Relaxed point defects in Hf2GaN (P63/mmc)

Each is one defect in a periodic cell, named by the atoms that it adds and removes. Nearby atoms may have rearranged, and its site needn't be the most stable one. Unless it was free, the lattice is the bulk crystal's, which may come from another functional.

Ag in place of one Hf atom (AgGa18Hf35N18), relaxed in r2SCAN:
72
Lattice="-9.6138 0 0 4.8069 -8.3258 0 0 0 13.8295" pbc="T T T"
N 0 -5.542 0.016
N -4.807 -2.766 0.005
N -1.595 -2.779 0.016
N 1.595 -2.779 0.016
N -6.401 -0.005 0.005
N -3.213 -0.005 0.005
Hf -3.212 -7.396 1.247
Hf 3.212 -7.396 1.247
Hf -4.807 -4.634 1.247
Hf 0 -7.406 1.272
Hf -1.61 -4.63 1.264
Hf 1.61 -4.63 1.264
Hf -6.404 -1.847 1.272
Hf -3.21 -1.847 1.272
Hf 0 -1.842 1.264
Ga 0 -3.7 3.406
Ga -4.807 -6.476 3.456
Ga -1.635 -6.501 3.457
Ga 1.635 -6.501 3.457
Ga -6.37 -3.716 3.457
Ga -3.243 -3.716 3.457
Ga -8.006 -0.884 3.457
Ga -4.807 -0.925 3.456
Ga -1.608 -0.884 3.457
Hf 0 -7.402 5.641
Hf -1.569 -4.606 5.599
Hf 1.569 -4.606 5.599
Hf 0 -1.889 5.599
Hf -6.408 -1.849 5.641
Hf -3.206 -1.849 5.641
Hf -3.236 -7.383 5.682
Hf 3.236 -7.383 5.682
Hf -4.807 -4.661 5.682
N -3.141 -5.514 6.844
N 3.141 -5.514 6.844
N 0 -0.074 6.844
N -1.613 -8.319 6.91
N 1.613 -8.319 6.91
N 0 -5.554 6.889
N -8.009 -2.774 6.889
N -4.807 -2.788 6.91
N -1.605 -2.774 6.889
Hf -1.634 -6.457 8.134
Hf 1.634 -6.457 8.134
Hf -6.409 -3.737 8.134
Hf -3.205 -3.737 8.134
Hf -8.044 -0.907 8.134
Hf -1.57 -0.907 8.134
Hf 0 -3.7 8.156
Hf -4.807 -0.925 8.161
Ag -4.807 -6.476 8.948
Ga -2.946 -7.55 10.397
Ga 2.946 -7.55 10.397
Ga 0 -7.37 10.351
Ga -1.605 -4.627 10.365
Ga 1.605 -4.627 10.365
Ga -4.807 -4.327 10.397
Ga -6.435 -1.865 10.351
Ga -3.178 -1.865 10.351
Ga 0 -1.847 10.365
Hf -4.807 -6.476 12.538
Hf -4.807 -0.925 12.541
Hf -1.592 -6.472 12.579
Hf 1.592 -6.472 12.579
Hf -6.417 -3.693 12.579
Hf -3.196 -3.693 12.579
Hf 0 -3.7 12.563
Hf -8.009 -0.936 12.579
Hf -1.605 -0.936 12.579
N -4.807 -8.32 13.806
N -6.404 -5.553 13.806
N -3.21 -5.553 13.806

Ag in place of one Ga atom (AgGa17Hf36N18), relaxed in r2SCAN:
72
Lattice="-9.6138 0 0 4.8069 -8.3258 0 0 0 13.8295" pbc="T T T"
N -1.596 -8.325 -0.001
N 0.004 -5.547 -0.001
N -8.009 -2.774 -0.001
N -4.803 -2.77 -0.001
N -1.598 -2.774 -0.001
Hf -3.202 -7.398 1.217
Hf 3.209 -7.398 1.217
Hf -4.804 -4.624 1.217
Hf 0.004 -7.397 1.264
Hf -1.599 -4.624 1.264
Hf 1.607 -4.624 1.264
Hf -6.407 -1.849 1.264
Hf -3.199 -1.849 1.264
Hf 0.004 -1.847 1.264
Ag -4.806 -6.475 3.459
Ga -1.635 -6.482 3.459
Ga 1.643 -6.483 3.459
Ga -6.379 -3.725 3.459
Ga -3.227 -3.726 3.459
Ga 0.004 -3.698 3.459
Ga -8.017 -0.887 3.459
Ga -4.804 -0.924 3.459
Ga -1.588 -0.886 3.459
Hf -3.202 -7.399 5.7
Hf 0.003 -7.397 5.653
Hf 3.208 -7.399 5.7
Hf -4.804 -4.624 5.7
Hf -1.6 -4.624 5.654
Hf 1.607 -4.624 5.653
Hf -6.407 -1.849 5.654
Hf -3.2 -1.85 5.653
Hf 0.003 -1.847 5.654
N -3.19 -5.542 6.931
N 0.003 -5.548 6.918
N 3.197 -5.542 6.931
N -8.009 -2.774 6.918
N -4.804 -2.771 6.919
N -1.598 -2.774 6.918
N -6.404 0 6.919
N -3.203 0 6.919
N 0.003 -0.011 6.931
Hf -4.804 -6.474 8.189
Hf -1.596 -6.473 8.19
Hf 1.603 -6.473 8.19
Hf -6.408 -3.697 8.19
Hf -3.199 -3.697 8.19
Hf 0.003 -3.699 8.175
Hf -8.007 -0.926 8.19
Hf -4.804 -0.923 8.181
Hf -1.6 -0.926 8.19
Ga -3.201 -7.399 10.373
Ga 0.003 -7.397 10.373
Ga 3.208 -7.399 10.373
Ga -4.804 -4.624 10.373
Ga -1.587 -4.617 10.373
Ga 1.595 -4.618 10.373
Ga 0.003 -1.861 10.373
Ga -6.406 -1.849 10.373
Ga -3.2 -1.85 10.373
Hf -4.803 -6.473 12.558
Hf -1.596 -6.473 12.557
Hf 1.603 -6.473 12.556
Hf -6.408 -3.696 12.557
Hf -3.199 -3.696 12.557
Hf 0.004 -3.698 12.572
Hf -8.007 -0.926 12.557
Hf -4.803 -0.923 12.566
Hf -1.6 -0.926 12.556
N -3.19 -5.542 13.816
N 3.197 -5.542 13.816
N -3.203 0.001 13.828
N 0.004 -0.011 13.816

Ag in place of one N atom (AgGa18Hf36N17), relaxed in r2SCAN:
72
Lattice="-9.6138 0 0 4.8069 -8.3258 0 0 0 13.8295" pbc="T T T"
Ag -4.803 -8.324 0.001
N -1.567 -8.324 0.001
N 1.575 -8.324 0.001
N -6.421 -5.521 0.001
N -3.185 -5.521 0.001
N -7.992 -2.8 0.001
N -1.614 -2.8 0.001
N -4.804 -2.773 0.062
Hf 0.003 -7.373 1.268
Hf -4.803 -4.65 1.254
Hf -1.577 -4.636 1.268
Hf 1.584 -4.636 1.267
Hf -6.429 -1.835 1.254
Hf -3.178 -1.835 1.254
Hf -2.995 -7.28 1.416
Hf 3.002 -7.28 1.416
Hf 0.003 -2.086 1.416
Ga -4.803 -6.472 3.486
Ga -1.474 -6.402 3.528
Ga 1.481 -6.403 3.528
Ga 0.003 -3.842 3.528
Ga -6.405 -3.698 3.455
Ga -3.202 -3.698 3.455
Ga -8.007 -0.923 3.486
Ga -4.804 -0.924 3.455
Ga -1.6 -0.924 3.486
Hf -3.201 -7.398 5.641
Hf 3.208 -7.399 5.641
Hf 0.003 -1.849 5.641
Hf 0.003 -7.404 5.687
Hf -4.803 -4.624 5.66
Hf -1.604 -4.621 5.687
Hf 1.61 -4.621 5.687
Hf -6.406 -1.848 5.66
Hf -3.201 -1.848 5.66
N -4.803 -8.324 6.916
N -1.614 -8.324 6.916
N 1.621 -8.324 6.916
N -6.398 -5.562 6.916
N -3.209 -5.562 6.916
N 0.003 -5.549 6.925
N -8.016 -2.76 6.916
N -4.804 -2.773 6.907
N -1.591 -2.76 6.916
Hf -6.411 -3.701 8.145
Hf -3.196 -3.701 8.145
Hf -4.803 -0.918 8.145
Hf -4.803 -6.473 8.191
Hf -1.599 -6.474 8.172
Hf 1.606 -6.474 8.172
Hf 0.003 -3.698 8.172
Hf -8.007 -0.924 8.191
Hf -1.599 -0.923 8.191
Ga -3.199 -7.398 10.346
Ga 3.206 -7.397 10.346
Ga -4.804 -4.48 10.304
Ga -6.282 -1.921 10.304
Ga -3.325 -1.92 10.304
Ga 0.004 -1.851 10.346
Ga 0.003 -7.399 10.377
Ga -1.599 -4.623 10.377
Ga 1.606 -4.623 10.377
Hf -4.803 -6.235 12.417
Hf -7.802 -1.042 12.416
Hf -1.805 -1.042 12.416
Hf -1.622 -6.487 12.578
Hf 1.629 -6.487 12.578
Hf -6.383 -3.686 12.564
Hf -3.223 -3.686 12.564
Hf 0.004 -3.672 12.578
Hf -4.803 -0.949 12.564
N 0.003 -5.549 13.77
